Relaxed structures: I-4 BAsO4(100) on F-43m ZnS(110)

2 cells of BAsO4(100) on 3 of ZnS(110), with [001] along [1-1-2]; the film is strained by +4.6% and −3.3% in the plane and +0.8% along its normal. The learned potential PET-MAD placed the film on the substrate, for up to three pairs of terminations. DFT then relaxed up to 6 Å on each side of the interface, with the rest of the substrate held and the rest of the film rigid, and the same atoms of each slab alone.

The interface (18 As, 18 B, 72 O, 30 S and 30 Zn atoms), relaxed in r2SCAN+rVV10:
168
Lattice="3.7975 5.3705 0 -7.595 5.3705 0 0 0 53.76" pbc="T T F"
S -3.799 4.121 7.11
S -0.002 4.121 7.11
S -3.799 9.491 7.11
Zn -1.902 3.067 7.675
Zn 1.896 3.067 7.675
Zn -1.902 8.438 7.675
Zn -3.796 5.366 9.05
Zn 0.002 5.366 9.05
Zn -3.796 10.737 9.05
S -1.898 1.343 9.151
S -5.695 6.714 9.151
S -1.898 6.714 9.151
S -3.796 4.047 11.008
S 0.001 4.047 11.008
S -3.796 9.418 11.008
Zn -1.898 2.696 11.058
Zn 1.9 2.696 11.058
Zn -1.898 8.066 11.058
Zn 0 0 12.928
S -1.899 1.343 12.928
Zn -3.798 5.37 12.928
Zn 0 5.37 12.928
S -5.696 6.713 12.928
S -1.899 6.713 12.928
Zn -1.899 2.685 14.827
Zn 1.899 2.685 14.827
S -3.797 4.028 14.827
S 0 4.028 14.827
Zn -1.899 8.056 14.827
S -3.798 9.398 14.827
Zn 0 0 16.726
S -1.899 1.343 16.726
Zn -3.798 5.37 16.726
Zn 0 5.37 16.726
S -5.696 6.713 16.726
S -1.899 6.713 16.726
Zn -1.899 2.685 18.625
Zn 1.899 2.685 18.625
S -3.797 4.028 18.625
S 0 4.028 18.625
Zn -1.899 8.056 18.625
S -3.798 9.398 18.625
Zn -3.829 5.377 20.526
Zn -0.035 5.357 20.536
Zn 3.744 5.378 20.503
S -5.736 6.708 20.535
S 1.85 6.721 20.547
S -1.931 6.729 20.552
S -3.834 4.024 22.432
S -0.084 3.985 22.41
Zn -1.971 8.168 22.394
S -3.922 9.382 22.41
Zn -1.978 2.621 22.531
Zn 1.794 2.607 22.517
Zn -0.131 0.329 23.935
Zn 0.007 5.4 24.219
Zn -3.932 5.486 24.183
S -1.967 6.76 24.274
S -5.81 6.717 24.439
S -2.001 1.417 24.501
O 0.324 3.846 25.663
O -3.472 5.188 26.133
O -4.574 9.113 26.339
O -0.643 6.136 26.621
As -2.391 6.329 26.694
As 1.391 3.956 26.881
O -2.609 8.038 27.244
B -3.5 9.043 27.213
B 0.33 6.398 27.513
O 1.352 5.497 27.725
O -3.4 10.147 28.058
O 1.448 2.849 28.184
O 0.312 7.6 28.186
O -2.296 5.753 28.361
O -0.862 2.644 28.586
O -4.624 5.302 28.602
B 0.463 2.621 29.23
As -6.139 5.273 29.303
B -3.306 5.403 29.27
As -2.35 2.688 29.374
O 0.803 1.341 29.897
O -2.927 4.127 30.005
O 0.382 3.651 30.297
O -3.499 6.38 30.371
O 1.52 6.906 30.602
O -2.286 9.551 30.581
O -0.824 6.591 30.882
O -4.616 9.28 30.877
As 1.438 3.979 31.573
B 0.466 6.641 31.592
As -2.367 6.668 31.579
B -3.328 9.318 31.591
O 0.88 5.412 32.297
O -2.917 8.097 32.297
O 0.327 7.681 32.6
O -3.471 10.366 32.6
O 1.512 2.861 32.837
O -2.286 5.546 32.837
O -0.821 2.591 33.106
O -4.618 5.276 33.106
As -2.356 2.642 33.823
B 0.47 2.614 33.827
As -6.153 5.327 33.823
B -3.328 5.299 33.827
O 0.88 1.384 34.538
O -2.917 4.069 34.538
O 0.327 3.653 34.84
O -3.471 6.338 34.84
O 1.512 6.889 35.078
O -2.286 9.574 35.078
O -0.821 6.619 35.346
O -4.618 9.304 35.346
As 1.442 3.984 36.063
B 0.47 6.642 36.067
As -2.356 6.67 36.063
B -3.328 9.327 36.067
O 0.88 5.412 36.778
O -2.917 8.097 36.778
O 0.327 7.681 37.08
O -3.471 10.366 37.08
O 1.512 2.861 37.318
O -2.286 5.546 37.318
O -0.821 2.591 37.586
O -4.618 5.276 37.586
As -2.356 2.642 38.303
B 0.47 2.614 38.308
As -6.153 5.327 38.303
B -3.328 5.299 38.308
O 0.88 1.384 39.018
O -2.917 4.069 39.018
O 0.327 3.653 39.32
O -3.471 6.338 39.32
O 1.512 6.889 39.558
O -2.286 9.574 39.558
O -0.821 6.619 39.826
O -4.618 9.304 39.826
As 1.442 3.984 40.544
B 0.47 6.642 40.548
As -2.356 6.67 40.544
B -3.328 9.327 40.548
O 0.862 5.41 41.248
O -2.935 8.096 41.248
O 0.333 7.691 41.574
O -3.464 10.376 41.574
O 1.51 2.851 41.794
O -2.288 5.536 41.794
O -0.818 2.586 42.162
O -4.616 5.271 42.162
B 0.502 2.649 42.845
As -2.371 2.659 42.811
As -6.169 5.344 42.811
B -3.295 5.334 42.845
O 0.891 1.396 43.531
O -2.907 4.081 43.531
O 0.444 3.703 43.826
O -3.354 6.388 43.826
O 1.433 6.856 44.058
O -2.365 9.541 44.058
O 2.951 4.265 44.684
O -0.846 6.95 44.684
B 0.382 6.384 44.835
B -3.415 9.069 44.835
As 1.339 3.833 45.29
As -2.458 6.518 45.29
O 0.685 5.39 45.729
O -3.112 8.075 45.729
O 1.305 2.69 46.403
O -2.492 5.375 46.403

The strained slab of I-4 BAsO4(100) alone (18 As, 18 B and 72 O atoms), relaxed in r2SCAN+rVV10:
108
Lattice="3.7975 5.3705 0 -7.595 5.3705 0 0 0 34.56" pbc="T T F"
O 0.18 3.383 6.955
O -3.617 6.068 6.955
O -0.882 6.32 7.646
O -4.68 9.005 7.646
As 1.236 3.785 8.079
As -2.561 6.47 8.079
B 0.153 6.388 8.534
B -3.645 9.073 8.535
O 1.122 5.443 8.704
O -2.676 8.128 8.704
O 0.224 7.546 9.308
O -3.574 10.231 9.309
O 1.386 2.88 9.54
O -2.412 5.565 9.54
O -0.945 2.538 9.819
O -4.743 5.224 9.82
As -2.462 2.567 10.544
B 0.367 2.583 10.504
As -6.259 5.253 10.544
B -3.431 5.269 10.503
O 0.743 1.316 11.197
O -3.054 4.002 11.197
O 0.215 3.596 11.569
O -3.582 6.282 11.568
O 1.391 6.805 11.789
O -2.406 9.491 11.789
O -0.936 6.526 12.095
O -4.734 9.212 12.095
As 1.323 3.914 12.797
As -2.475 6.599 12.797
B 0.355 6.569 12.805
B -3.443 9.254 12.805
O 0.771 5.345 13.514
O -3.026 8.03 13.514
O 0.218 7.614 13.816
O -3.58 10.299 13.816
O 1.403 2.794 14.054
O -2.395 5.479 14.054
O -0.93 2.524 14.322
O -4.727 5.209 14.322
B 0.361 2.547 15.044
As -2.465 2.575 15.04
B -3.437 5.232 15.044
As -6.262 5.26 15.04
O 0.771 1.317 15.754
O -3.026 4.002 15.754
O 0.218 3.586 16.056
O -3.58 6.271 16.056
O 1.403 6.822 16.294
O -2.395 9.507 16.294
O -0.93 6.552 16.562
O -4.727 9.237 16.562
As 1.333 3.918 17.28
As -2.465 6.603 17.28
B 0.361 6.575 17.284
B -3.437 9.26 17.284
O 0.771 5.345 17.994
O -3.026 8.03 17.994
O 0.218 7.614 18.297
O -3.58 10.299 18.297
O 1.403 2.794 18.534
O -2.395 5.479 18.534
O -0.93 2.524 18.803
O -4.727 5.209 18.803
B 0.361 2.547 19.524
As -2.465 2.575 19.52
B -3.437 5.232 19.524
As -6.262 5.26 19.52
O 0.771 1.317 20.235
O -3.026 4.002 20.235
O 0.218 3.586 20.537
O -3.58 6.271 20.537
O 1.403 6.822 20.775
O -2.395 9.507 20.775
O -0.93 6.552 21.043
O -4.727 9.237 21.043
As 1.333 3.918 21.76
As -2.465 6.603 21.76
B 0.361 6.575 21.765
B -3.437 9.26 21.765
O 0.753 5.343 22.465
O -3.044 8.029 22.465
O 0.224 7.624 22.79
O -3.573 10.309 22.79
O 1.401 2.784 23.01
O -2.396 5.47 23.01
O -0.927 2.519 23.378
O -4.725 5.204 23.378
As -2.48 2.592 24.027
As -6.278 5.277 24.027
B 0.393 2.582 24.062
B -3.404 5.267 24.062
O 0.782 1.329 24.747
O -3.016 4.014 24.747
O 0.335 3.636 25.042
O -3.462 6.321 25.042
O 1.324 6.789 25.275
O -2.473 9.474 25.275
O 2.842 4.198 25.9
O -0.955 6.883 25.9
B 0.273 6.317 26.051
B -3.524 9.002 26.051
As 1.231 3.766 26.506
As -2.567 6.451 26.506
O 0.576 5.323 26.945
O -3.221 8.008 26.945
O 1.196 2.623 27.619
O -2.601 5.308 27.619
